Relaxed structures: Fm-3m Pt(110) on Cmcm YGe3(010)

3 cells of Pt(110) on 2 of YGe3(010), with [001] along [001]; the film is strained by −1.2% and −4.2% in the plane and +4.8% along its normal. The learned potential PET-MAD placed the film on the substrate, for up to three pairs of terminations. DFT then relaxed up to 6 Å on each side of the interface, with the rest of the substrate held and the rest of the film rigid, and the same atoms of each slab alone.

The interface (Ge24Pt27Y8), relaxed in r2SCAN+rVV10:
59
Lattice="3.8862 0 0 0 7.9966 0 0 0 46.08" pbc="T T F"
Ge 2.916 0 7.108
Ge 0.968 1.999 7.078
Ge 2.916 3.998 7.108
Ge 0.968 5.997 7.078
Ge 0.975 2.006 9.564
Ge 2.905 3.996 9.611
Ge 0.975 6.005 9.564
Ge 2.905 7.995 9.611
Y 2.915 1.999 11.873
Y 2.915 5.998 11.873
Ge 0.972 0 12.836
Ge 0.972 3.998 12.836
Ge 2.915 0 14.433
Ge 2.915 3.998 14.433
Y 0.972 1.999 15.397
Y 0.972 5.997 15.397
Ge 0.972 0 17.639
Ge 0.972 3.998 17.639
Ge 2.915 1.999 17.685
Ge 2.915 5.998 17.685
Ge 0.972 0 20.108
Ge 0.972 3.998 20.108
Ge 2.915 1.999 20.153
Ge 2.915 5.997 20.153
Y 2.914 4.061 22.373
Y 2.914 7.934 22.373
Ge 0.971 1.999 23.067
Ge 0.971 5.998 23.69
Ge 2.914 2 24.665
Ge 2.914 5.998 25.394
Y 0.971 0.206 25.851
Y 0.971 3.793 25.85
Pt 2.914 2 27.188
Pt 2.914 4.704 27.626
Pt 2.914 7.293 27.627
Pt 0.971 0.688 28.87
Pt 0.971 3.312 28.869
Pt 0.971 5.998 29.084
Pt 2.914 2 30.293
Pt 2.914 4.649 30.45
Pt 2.914 7.348 30.451
Pt 0.971 0.682 31.832
Pt 0.971 3.32 31.832
Pt 0.971 5.999 31.903
Pt 2.914 2.002 33.313
Pt 2.914 4.667 33.313
Pt 2.914 7.333 33.313
Pt 0.97 0.668 34.758
Pt 0.97 3.333 34.758
Pt 0.97 5.999 34.758
Pt 2.913 1.999 36.222
Pt 2.913 4.665 36.222
Pt 2.913 7.33 36.222
Pt 0.972 0.662 37.739
Pt 0.972 3.328 37.739
Pt 0.972 5.994 37.739
Pt 2.916 1.994 39.028
Pt 2.916 4.659 39.028
Pt 2.916 7.325 39.028

The strained slab of Fm-3m Pt(110) alone (Pt27), relaxed in r2SCAN+rVV10:
27
Lattice="3.8862 0 0 0 7.9966 0 0 0 25.6" pbc="T T F"
Pt 2.917 2.001 7.151
Pt 2.917 4.667 7.151
Pt 2.917 7.332 7.151
Pt 0.973 0.669 8.424
Pt 0.973 3.335 8.424
Pt 0.973 6 8.424
Pt 2.916 2.003 9.943
Pt 2.916 4.668 9.943
Pt 2.916 7.334 9.943
Pt 0.973 0.67 11.368
Pt 0.973 3.336 11.368
Pt 0.973 6.002 11.368
Pt 2.916 2.004 12.803
Pt 2.916 4.669 12.803
Pt 2.916 7.335 12.803
Pt 0.972 0.67 14.248
Pt 0.972 3.335 14.248
Pt 0.972 6.001 14.248
Pt 2.915 2.001 15.712
Pt 2.915 4.667 15.712
Pt 2.915 7.332 15.712
Pt 0.974 0.665 17.229
Pt 0.974 3.33 17.229
Pt 0.974 5.996 17.229
Pt 2.918 1.996 18.518
Pt 2.918 4.662 18.518
Pt 2.918 7.327 18.518

The interface (Ge24Pt27Y8), relaxed in r2SCAN+rVV10:
59
Lattice="3.8862 0 0 0 7.9966 0 0 0 46.08" pbc="T T F"
Ge 2.942 0.005 6.941
Ge 0.972 1.987 6.92
Ge 2.942 4.003 6.941
Ge 0.972 5.985 6.92
Y 2.914 1.996 9.387
Y 2.914 5.995 9.387
Ge 0.971 3.995 10.262
Ge 0.971 7.993 10.262
Ge 2.915 0 11.872
Ge 2.915 3.998 11.872
Y 0.972 1.999 12.836
Y 0.972 5.997 12.836
Ge 0.972 0 15.078
Ge 2.915 1.999 15.123
Ge 0.972 3.998 15.078
Ge 2.915 5.998 15.123
Ge 0.972 0 17.547
Ge 0.972 3.998 17.547
Ge 2.915 1.999 17.592
Ge 2.915 5.997 17.592
Y 2.915 0 19.834
Y 2.915 3.998 19.834
Ge 0.972 1.999 20.798
Ge 0.972 5.998 20.798
Ge 2.914 1.999 22.406
Ge 2.914 5.999 22.399
Y 0.971 0 23.323
Y 0.971 4 23.319
Ge 2.914 0.173 25.53
Ge 2.913 3.834 25.526
Ge 0.97 2.004 25.632
Ge 0.967 6.005 26.581
Pt 2.912 2.006 27.304
Pt 2.91 4.693 27.752
Pt 2.909 7.317 27.758
Pt 0.966 0.709 29.044
Pt 0.967 3.304 29.04
Pt 0.967 6.004 29.289
Pt 2.909 2.007 30.493
Pt 2.909 4.652 30.624
Pt 2.909 7.359 30.626
Pt 0.966 0.69 32.014
Pt 0.966 3.327 32.013
Pt 0.966 6.006 32.092
Pt 2.909 2.009 33.499
Pt 2.909 4.675 33.499
Pt 2.909 7.34 33.499
Pt 0.965 0.675 34.944
Pt 0.965 3.341 34.944
Pt 0.965 6.006 34.944
Pt 2.908 2.006 36.408
Pt 2.908 4.672 36.408
Pt 2.908 7.338 36.408
Pt 0.967 0.67 37.925
Pt 0.967 3.336 37.925
Pt 0.967 6.001 37.925
Pt 2.911 2.001 39.214
Pt 2.911 4.667 39.214
Pt 2.911 7.332 39.214

The interface (Ge24Pt27Y8), relaxed in r2SCAN+rVV10:
59
Lattice="3.8862 0 0 0 7.9966 0 0 0 46.08" pbc="T T F"
Y 2.913 0.003 7.106
Y 2.913 4.001 7.106
Ge 0.97 2 7.623
Ge 0.97 5.998 7.623
Ge 2.916 1.999 9.339
Ge 2.916 5.998 9.339
Y 0.972 3.997 10.324
Y 0.972 7.995 10.324
Ge 0.972 1.999 12.541
Ge 0.972 5.997 12.541
Ge 2.915 0 12.586
Ge 2.915 3.998 12.586
Ge 0.972 1.999 15.01
Ge 0.972 5.997 15.01
Ge 2.915 0 15.055
Ge 2.915 3.998 15.055
Y 2.915 1.999 17.297
Y 2.915 5.998 17.297
Ge 0.972 0 18.261
Ge 0.972 3.998 18.261
Ge 2.915 0 19.858
Ge 2.915 3.998 19.858
Y 0.972 1.999 20.821
Y 0.972 5.997 20.821
Ge 2.864 2.003 23.049
Ge 0.532 4.054 23.003
Ge 0.529 7.945 23.001
Ge 2.756 5.999 23.415
Ge 1.447 0.056 25.262
Ge 1.433 3.935 25.27
Ge 2.902 1.997 25.527
Ge 2.77 6.001 26.345
Pt 0.802 2.013 27.102
Pt 0.719 4.676 27.423
Pt 0.709 7.35 27.421
Pt 2.68 0.702 28.794
Pt 2.684 3.329 28.795
Pt 2.669 6.015 28.998
Pt 0.738 2.017 30.243
Pt 0.734 4.664 30.348
Pt 0.733 7.367 30.347
Pt 2.673 0.693 31.757
Pt 2.673 3.343 31.757
Pt 2.681 6.017 31.821
Pt 0.733 2.019 33.237
Pt 0.733 4.684 33.237
Pt 0.733 7.35 33.237
Pt 2.675 0.685 34.681
Pt 2.675 3.351 34.681
Pt 2.675 6.016 34.681
Pt 0.732 2.016 36.146
Pt 0.732 4.682 36.146
Pt 0.732 7.348 36.146
Pt 2.677 0.68 37.663
Pt 2.677 3.345 37.663
Pt 2.677 6.011 37.663
Pt 0.735 2.011 38.952
Pt 0.735 4.677 38.952
Pt 0.735 7.342 38.952
